Relaxed structures from a DFT study of interstitial H at the Ga core of the 30° Shockley partial in GaAs (F-43m)

They can include metastable forms and reference structures, such as a clean host or a free molecule. Learned potentials proposed many of the starting structures, and made any amorphous part.

The defect in the dipole's cell (As288Ga288H, net moment 1 μB), relaxed in r2SCAN:
577
Lattice="21.4436 -19.6645 0.9696 20.3312 19.6645 -0.8532 0 0 16.0337" pbc="T T T"
As 12.495 9.402 -0.361
Ga 28.724 10.238 -0.286
As 17.193 6.129 -0.187
As 24.15 6.125 -0.152
Ga 19.511 6.941 -0.153
Ga 26.453 6.947 -0.202
As 19.49 9.395 -0.165
As 26.428 9.395 -0.207
Ga 14.829 10.21 -0.235
Ga 21.806 10.212 -0.157
As 14.857 12.672 -0.206
Ga 17.248 3.676 -0.122
Ga 24.211 3.674 -0.097
As 21.812 12.666 -0.121
Ga 17.189 13.484 -0.132
Ga 24.123 13.489 -0.147
As 24.158 15.942 -0.071
Ga 15.158 0.396 0.048
As 17.253 15.941 -0.045
Ga 19.587 16.776 -0.018
As 12.897 -0.435 0.096
Ga 26.855 -2.864 0.243
Ga 12.951 -2.889 0.275
As 29.294 -6.943 0.404
As 31.646 -3.597 0.409
Ga 10.727 -6.251 0.473
Ga 31.623 -6.083 0.499
As 10.717 -3.846 0.478
As 8.396 -6.996 0.6
Ga 6.127 -2.872 0.732
Ga 34.004 -2.812 0.862
As 6.213 -0.408 0.901
Ga 3.958 0.423 0.967
As 41.22 -0.425 1.102
Ga 38.938 0.414 1.166
As 4.228 2.876 1.208
As 34.16 -0.366 1.277
Ga 6.591 3.672 1.276
As 6.642 6.135 1.372
Ga 34.492 3.758 1.509
As 34.53 6.196 1.537
Ga 8.987 6.92 1.552
Ga 11.329 10.245 1.617
As 11.415 2.794 1.681
As 32.192 3.002 1.682
As 13.686 6.122 1.718
Ga 29.901 7.014 1.681
As 29.89 9.448 1.697
Ga 13.727 3.661 1.791
As 27.619 6.142 1.793
Ga 16.012 6.939 1.802
As 16.001 9.397 1.782
As 22.96 9.39 1.843
Ga 18.325 10.211 1.837
Ga 25.269 10.208 1.806
As 25.264 12.656 1.84
As 9.512 -0.61 1.944
As 18.428 2.855 1.905
As 25.376 2.858 1.911
Ga 20.737 3.67 1.917
Ga 27.668 3.689 1.858
As 20.677 6.123 1.86
Ga 22.987 6.939 1.852
As 18.342 12.667 1.874
Ga 20.663 13.488 1.894
As 23.213 -0.421 2.047
As 30.043 -0.409 1.963
Ga 25.506 0.406 2.015
As 20.714 15.943 1.978
Ga 23.034 16.778 1.959
As 16.268 -0.416 2.098
Ga 11.696 0.365 2.077
Ga 18.564 0.405 2.059
As 18.735 -16.787 2.21
Ga 21.05 -15.957 2.178
As 21.041 -3.686 2.187
Ga 16.396 -2.866 2.21
Ga 23.351 -2.872 2.191
As 21.111 -13.502 2.252
Ga 16.504 -12.662 2.312
Ga 23.433 -12.686 2.263
As 16.505 -10.215 2.333
As 23.453 -10.229 2.29
Ga 18.815 -9.402 2.29
Ga 25.778 -9.419 2.334
As 18.79 -6.952 2.27
As 25.768 -6.96 2.307
Ga 14.152 -6.144 2.346
Ga 21.101 -6.138 2.256
As 14.102 -3.694 2.289
As 28.049 -3.683 2.287
Ga 30.366 -2.827 2.326
Ga 28.092 -6.142 2.379
Ga 32.168 0.66 2.375
As 30.451 -10.265 2.483
Ga 11.876 -9.426 2.464
As 11.859 -6.988 2.489
As 32.794 -6.94 2.538
Ga 9.546 -2.961 2.46
Ga 7.235 -6.19 2.622
As 7.25 -3.755 2.688
Ga 35.136 -6.156 2.755
As 35.193 -3.695 2.842
Ga 37.55 -2.892 2.937
Ga 7.525 0.396 2.893
As 2.841 -0.422 2.971
Ga 0.56 0.419 3.032
As 37.787 -0.437 3.147
Ga 35.509 0.37 3.241
As 7.781 2.835 3.288
As 35.62 2.858 3.458
Ga 10.157 3.58 3.602
As 10.162 6.068 3.592
Ga 33.379 7 3.559
As 12.495 9.4 3.648
Ga 31.079 3.857 3.692
As 31.051 6.269 3.681
Ga 12.489 6.923 3.696
Ga 28.734 10.234 3.723
As 14.924 2.845 3.838
As 28.839 2.866 3.843
As 17.188 6.122 3.823
Ga 26.458 6.955 3.802
As 19.488 9.392 3.844
As 26.431 9.403 3.8
Ga 14.826 10.213 3.774
As 14.849 12.678 3.802
As 21.913 2.853 3.931
Ga 17.245 3.667 3.89
Ga 24.211 3.675 3.908
As 24.155 6.127 3.854
Ga 19.508 6.937 3.857
Ga 21.805 10.211 3.852
As 21.815 12.666 3.888
Ga 17.181 13.485 3.881
Ga 24.129 13.489 3.861
As 24.173 15.945 3.939
Ga 22.052 0.403 4.039
Ga 28.907 0.387 3.981
As 17.237 15.941 3.972
Ga 19.567 16.775 3.995
As 19.761 -0.418 4.056
As 26.626 -0.422 4.055
Ga 15.062 0.398 4.085
As 22.189 -16.784 4.174
Ga 17.583 -15.959 4.23
Ga 24.521 -15.956 4.185
As 17.575 -3.69 4.209
As 24.529 -3.694 4.218
Ga 19.874 -2.869 4.18
As 12.749 -0.438 4.178
As 17.644 -13.502 4.297
As 24.588 -13.5 4.27
Ga 19.957 -12.682 4.264
Ga 26.923 -12.691 4.333
As 19.969 -10.226 4.29
Ga 15.351 -9.405 4.348
Ga 22.286 -9.412 4.289
As 15.328 -6.959 4.333
As 22.268 -6.957 4.269
Ga 17.631 -6.139 4.276
Ga 24.587 -6.148 4.295
Ga 12.937 -2.884 4.295
Ga 26.843 -2.868 4.253
As 13.051 -10.234 4.434
As 26.952 -10.227 4.352
As 29.298 -6.938 4.408
As 31.658 -3.587 4.4
Ga 29.287 -9.415 4.459
Ga 10.683 -6.151 4.497
Ga 31.627 -6.074 4.5
As 10.646 -3.692 4.513
As 8.388 -6.99 4.609
Ga 6.161 -2.903 4.735
Ga 34.039 -2.85 4.848
As 6.341 -0.438 4.883
Ga 32.251 0.655 4.861
Ga 4.046 0.416 4.969
As 41.159 -0.425 5.127
Ga 38.877 0.416 5.195
As 4.241 2.875 5.212
As 34.372 -0.432 5.265
Ga 6.593 3.681 5.275
As 6.643 6.142 5.376
Ga 34.513 3.763 5.476
As 34.54 6.198 5.538
As 32.23 2.981 5.635
Ga 8.987 6.924 5.556
Ga 11.328 10.247 5.623
As 11.379 2.778 5.703
As 13.675 6.106 5.73
Ga 29.897 7.018 5.706
As 29.891 9.448 5.716
Ga 13.717 3.639 5.807
Ga 27.661 3.692 5.823
As 27.614 6.144 5.799
Ga 16.005 6.93 5.811
As 15.996 9.39 5.789
Ga 18.322 10.205 5.845
Ga 25.268 10.202 5.816
As 30.24 -0.352 5.948
As 18.438 2.855 5.911
As 25.371 2.858 5.917
Ga 20.745 3.671 5.925
As 20.68 6.123 5.867
Ga 22.99 6.938 5.858
As 22.96 9.389 5.852
As 25.259 12.649 5.853
As 18.341 12.662 5.88
Ga 20.662 13.485 5.9
Ga 18.599 0.406 6.04
Ga 25.475 0.406 6.039
As 20.711 15.941 5.98
Ga 23.028 16.779 5.959
As 16.315 -0.425 6.056
As 23.192 -0.424 6.069
As 18.721 -16.786 6.218
Ga 21.039 -15.955 6.188
As 21.041 -3.688 6.2
Ga 16.414 -2.876 6.206
Ga 23.349 -2.874 6.201
Ga 11.619 0.369 6.237
As 21.106 -13.5 6.261
Ga 16.511 -12.661 6.315
Ga 23.428 -12.679 6.272
As 16.508 -10.214 6.343
As 23.453 -10.222 6.298
Ga 18.817 -9.403 6.299
Ga 25.78 -9.411 6.344
As 18.792 -6.953 6.283
As 25.776 -6.951 6.315
Ga 14.166 -6.162 6.343
Ga 21.102 -6.14 6.267
As 14.125 -3.713 6.277
As 28.072 -3.663 6.287
Ga 30.393 -2.788 6.312
Ga 11.882 -9.446 6.444
As 11.874 -7.014 6.442
Ga 28.103 -6.127 6.383
As 30.45 -10.262 6.49
As 32.791 -6.939 6.544
Ga 7.232 -6.211 6.639
Ga 9.529 -3.013 6.619
As 7.227 -3.774 6.724
Ga 35.131 -6.159 6.772
As 35.18 -3.698 6.867
As 2.838 -0.418 6.94
Ga 37.532 -2.884 6.956
Ga 0.559 0.421 7.009
Ga 7.336 0.424 6.972
As 9.511 -0.62 7.243
As 37.72 -0.423 7.195
Ga 35.443 0.451 7.292
As 7.755 2.847 7.299
As 35.61 2.904 7.466
Ga 10.149 3.592 7.627
Ga 31.067 3.76 7.646
As 10.153 6.076 7.602
Ga 33.378 6.997 7.56
As 31.069 6.2 7.674
Ga 12.487 6.925 7.705
As 12.493 9.401 7.654
Ga 28.726 10.226 7.735
As 14.948 2.847 7.844
As 28.808 2.891 7.836
As 17.194 6.13 7.83
Ga 26.454 6.944 7.811
As 26.427 9.392 7.81
Ga 14.828 10.208 7.782
As 14.854 12.672 7.81
Ga 28.97 0.447 7.89
As 21.913 2.852 7.942
Ga 17.258 3.677 7.894
Ga 24.213 3.674 7.916
As 24.151 6.125 7.865
Ga 19.513 6.941 7.864
As 19.488 9.394 7.853
Ga 21.804 10.209 7.86
As 21.807 12.662 7.897
Ga 17.186 13.484 7.886
Ga 24.118 13.48 7.871
As 24.139 15.933 7.947
As 26.686 -0.413 8.03
As 17.246 15.942 7.974
Ga 19.578 16.776 8.002
As 12.967 -0.462 8.128
As 19.74 -0.418 8.075
Ga 15.213 0.407 8.058
Ga 22.034 0.4 8.06
As 22.188 -16.783 8.178
Ga 17.591 -15.952 8.243
Ga 24.521 -15.956 8.189
As 17.57 -3.689 8.222
As 24.54 -3.686 8.225
Ga 19.871 -2.868 8.191
As 17.644 -13.497 8.307
As 24.587 -13.499 8.274
Ga 19.957 -12.679 8.274
Ga 26.923 -12.696 8.342
As 19.972 -10.224 8.3
Ga 22.289 -9.409 8.3
As 15.322 -6.963 8.346
As 22.274 -6.954 8.278
Ga 17.627 -6.141 8.286
Ga 24.593 -6.142 8.302
Ga 12.99 -2.922 8.294
Ga 26.857 -2.863 8.25
As 13.037 -10.226 8.444
As 26.951 -10.231 8.361
Ga 15.345 -9.41 8.356
As 29.293 -6.94 8.417
As 31.638 -3.598 8.405
Ga 29.284 -9.417 8.467
Ga 10.735 -6.306 8.486
Ga 31.623 -6.085 8.51
As 10.759 -3.898 8.49
As 8.396 -7.008 8.619
Ga 6.106 -2.901 8.747
Ga 33.994 -2.854 8.863
As 6.139 -0.429 8.906
Ga 3.9 0.439 8.995
As 41.196 -0.424 9.129
Ga 38.915 0.417 9.187
As 4.22 2.883 9.227
As 34.225 -0.4 9.266
Ga 6.588 3.678 9.297
As 6.638 6.139 9.391
Ga 34.52 3.767 9.504
As 34.534 6.201 9.55
Ga 8.983 6.924 9.571
Ga 11.328 10.244 9.633
As 11.428 2.805 9.692
As 32.199 3.051 9.667
As 13.689 6.126 9.734
Ga 29.908 6.997 9.694
As 29.895 9.434 9.717
As 9.585 -0.626 9.787
Ga 13.744 3.667 9.809
As 27.62 6.141 9.809
Ga 16.016 6.941 9.819
As 16.001 9.399 9.799
Ga 25.271 10.207 9.824
Ga 32.155 0.665 9.938
As 18.436 2.856 9.922
As 25.378 2.857 9.927
Ga 20.743 3.673 9.934
Ga 27.666 3.691 9.857
As 20.68 6.125 9.877
Ga 22.99 6.94 9.869
As 22.962 9.392 9.86
Ga 18.325 10.211 9.855
As 18.34 12.668 9.891
As 25.267 12.656 9.856
Ga 20.661 13.487 9.912
As 30.024 -0.43 9.954
Ga 25.519 0.406 10.029
As 20.708 15.942 9.996
Ga 23.025 16.775 9.979
As 16.3 -0.419 10.108
As 23.223 -0.42 10.068
Ga 11.776 0.387 10.064
Ga 18.588 0.407 10.073
As 18.727 -16.785 10.227
Ga 21.044 -15.955 10.197
As 21.046 -3.685 10.207
Ga 16.416 -2.872 10.224
Ga 23.356 -2.871 10.209
As 21.108 -13.5 10.27
Ga 16.51 -12.661 10.327
Ga 23.43 -12.683 10.282
As 23.452 -10.226 10.308
Ga 18.817 -9.403 10.307
As 18.794 -6.952 10.29
As 25.769 -6.957 10.325
Ga 21.104 -6.138 10.274
As 14.127 -3.712 10.309
As 28.051 -3.682 10.301
Ga 30.378 -2.851 10.338
As 16.507 -10.215 10.351
Ga 25.777 -9.416 10.353
Ga 14.164 -6.162 10.36
Ga 28.095 -6.143 10.395
Ga 9.567 -3.014 10.425
As 30.448 -10.262 10.499
Ga 11.883 -9.447 10.478
As 11.874 -7.013 10.503
As 32.792 -6.941 10.552
Ga 7.241 -6.195 10.639
As 7.256 -3.754 10.696
Ga 35.134 -6.161 10.774
Ga 7.498 0.401 10.795
As 35.186 -3.697 10.86
Ga 37.542 -2.89 10.956
As 2.813 -0.425 10.995
Ga 0.538 0.421 11.054
As 37.754 -0.43 11.173
Ga 35.482 0.408 11.277
As 7.803 2.821 11.288
As 35.613 2.879 11.478
H 32.206 0.66 11.636
Ga 10.18 3.586 11.625
As 10.165 6.073 11.604
Ga 33.384 6.994 11.579
Ga 31.065 3.827 11.707
As 31.059 6.245 11.698
Ga 12.494 6.926 11.713
As 12.495 9.403 11.664
Ga 28.737 10.232 11.739
As 17.192 6.126 11.84
Ga 26.459 6.955 11.819
As 26.433 9.403 11.817
Ga 14.827 10.215 11.791
As 14.848 12.68 11.822
As 14.934 2.853 11.855
As 21.915 2.854 11.949
As 28.826 2.873 11.859
Ga 17.253 3.672 11.905
Ga 24.213 3.676 11.925
As 24.157 6.128 11.872
Ga 19.511 6.94 11.873
As 19.491 9.395 11.86
Ga 21.808 10.213 11.869
As 21.819 12.668 11.903
Ga 17.181 13.487 11.898
Ga 24.133 13.491 11.878
As 24.182 15.947 11.949
Ga 28.926 0.412 11.983
As 17.235 15.945 11.99
Ga 19.567 16.775 12.015
As 12.792 -0.44 12.149
As 19.764 -0.417 12.079
As 26.649 -0.421 12.072
Ga 15.09 0.405 12.077
Ga 22.056 0.403 12.059
As 22.184 -16.783 12.193
Ga 24.518 -15.955 12.208
As 17.577 -3.689 12.232
As 24.534 -3.69 12.238
Ga 19.877 -2.868 12.2
Ga 17.59 -15.955 12.25
As 17.643 -13.499 12.317
As 24.586 -13.499 12.288
Ga 19.957 -12.68 12.284
As 19.969 -10.224 12.31
Ga 22.287 -9.41 12.309
As 22.269 -6.955 12.288
Ga 17.632 -6.14 12.295
Ga 24.589 -6.145 12.314
Ga 12.948 -2.891 12.298
Ga 26.851 -2.87 12.272
Ga 26.921 -12.692 12.355
As 26.951 -10.228 12.371
Ga 15.351 -9.408 12.367
As 15.328 -6.962 12.357
As 29.296 -6.94 12.427
As 31.653 -3.596 12.424
As 13.05 -10.238 12.458
Ga 29.286 -9.417 12.478
Ga 10.688 -6.155 12.491
Ga 31.628 -6.087 12.521
As 10.656 -3.696 12.494
As 8.392 -6.989 12.626
Ga 6.171 -2.895 12.749
As 6.382 -0.433 12.848
Ga 34.028 -2.875 12.874
Ga 4.073 0.412 12.954
As 41.148 -0.424 13.15
Ga 38.864 0.418 13.22
As 4.25 2.87 13.224
As 34.382 -0.446 13.307
Ga 32.255 0.659 13.33
Ga 6.607 3.662 13.294
As 6.65 6.129 13.387
Ga 34.536 3.774 13.515
As 34.54 6.207 13.566
Ga 8.991 6.919 13.576
Ga 11.328 10.245 13.642
As 11.4 2.799 13.708
As 32.23 3.038 13.689
As 13.683 6.117 13.746
Ga 29.902 7.01 13.725
As 29.892 9.445 13.731
Ga 13.726 3.653 13.824
As 27.616 6.146 13.817
Ga 16.011 6.937 13.827
As 16 9.397 13.805
Ga 25.27 10.206 13.833
As 18.435 2.856 13.93
As 25.37 2.857 13.935
Ga 20.743 3.672 13.942
Ga 27.657 3.695 13.856
As 20.68 6.124 13.884
Ga 22.99 6.939 13.876
As 22.962 9.39 13.868
Ga 18.326 10.209 13.861
As 18.345 12.666 13.895
As 25.264 12.654 13.869
Ga 20.667 13.489 13.915
As 30.171 -0.389 13.996
As 20.723 15.944 13.994
Ga 23.043 16.783 13.975
As 16.295 -0.418 14.079
As 23.197 -0.422 14.087
Ga 11.597 0.373 14.142
Ga 18.584 0.406 14.058
Ga 25.484 0.406 14.059
As 18.718 -16.785 14.24
Ga 21.039 -15.955 14.208
As 21.04 -3.686 14.22
Ga 16.402 -2.869 14.222
Ga 23.349 -2.872 14.221
As 21.105 -13.5 14.28
Ga 16.514 -12.656 14.338
Ga 23.428 -12.68 14.292
As 23.453 -10.223 14.316
Ga 18.816 -9.4 14.319
As 25.775 -6.952 14.333
As 18.79 -6.95 14.303
Ga 21.101 -6.138 14.286
As 14.111 -3.701 14.301
As 28.069 -3.668 14.312
As 16.507 -10.211 14.365
Ga 25.78 -9.413 14.363
Ga 14.158 -6.15 14.36
Ga 28.103 -6.133 14.405
Ga 30.401 -2.832 14.36
As 30.451 -10.266 14.507
Ga 11.877 -9.43 14.463
As 11.863 -6.993 14.462
As 32.791 -6.94 14.566
Ga 9.535 -2.965 14.582
Ga 7.235 -6.194 14.656
As 7.24 -3.759 14.735
Ga 35.131 -6.158 14.794
As 35.176 -3.695 14.897
As 2.874 -0.417 14.943
Ga 37.53 -2.884 14.976
Ga 0.587 0.419 15.017
Ga 7.41 0.406 14.952
As 9.578 -0.602 15.057
As 37.713 -0.423 15.222
As 7.768 2.837 15.315
Ga 35.434 0.449 15.37
As 35.609 2.905 15.506
Ga 10.156 3.582 15.64
As 10.159 6.07 15.618
Ga 33.374 7.007 15.591
Ga 31.063 3.765 15.731
As 31.066 6.205 15.703
Ga 12.488 6.926 15.722
As 14.939 2.845 15.863
As 28.804 2.891 15.864
Ga 28.962 0.45 15.97
As 21.91 2.852 15.96
As 19.726 -0.416 16.093
As 26.68 -0.414 16.056
Ga 22.025 0.4 16.075
As 22.197 -16.785 16.192
Ga 24.531 -15.961 16.206
As 17.558 -3.683 16.24
As 24.538 -3.687 16.243
Ga 19.861 -2.867 16.209
Ga 17.591 -15.951 16.267
As 17.644 -13.497 16.329
As 24.592 -13.504 16.289
Ga 19.957 -12.679 16.294
As 19.972 -10.224 16.318
Ga 22.289 -9.409 16.317
As 22.273 -6.954 16.295
Ga 17.618 -6.134 16.304
Ga 24.592 -6.143 16.32
Ga 26.929 -12.703 16.356
As 26.953 -10.236 16.376
Ga 15.34 -9.401 16.377
As 15.312 -6.953 16.365
As 13.031 -10.214 16.465
Ga 29.286 -9.42 16.485
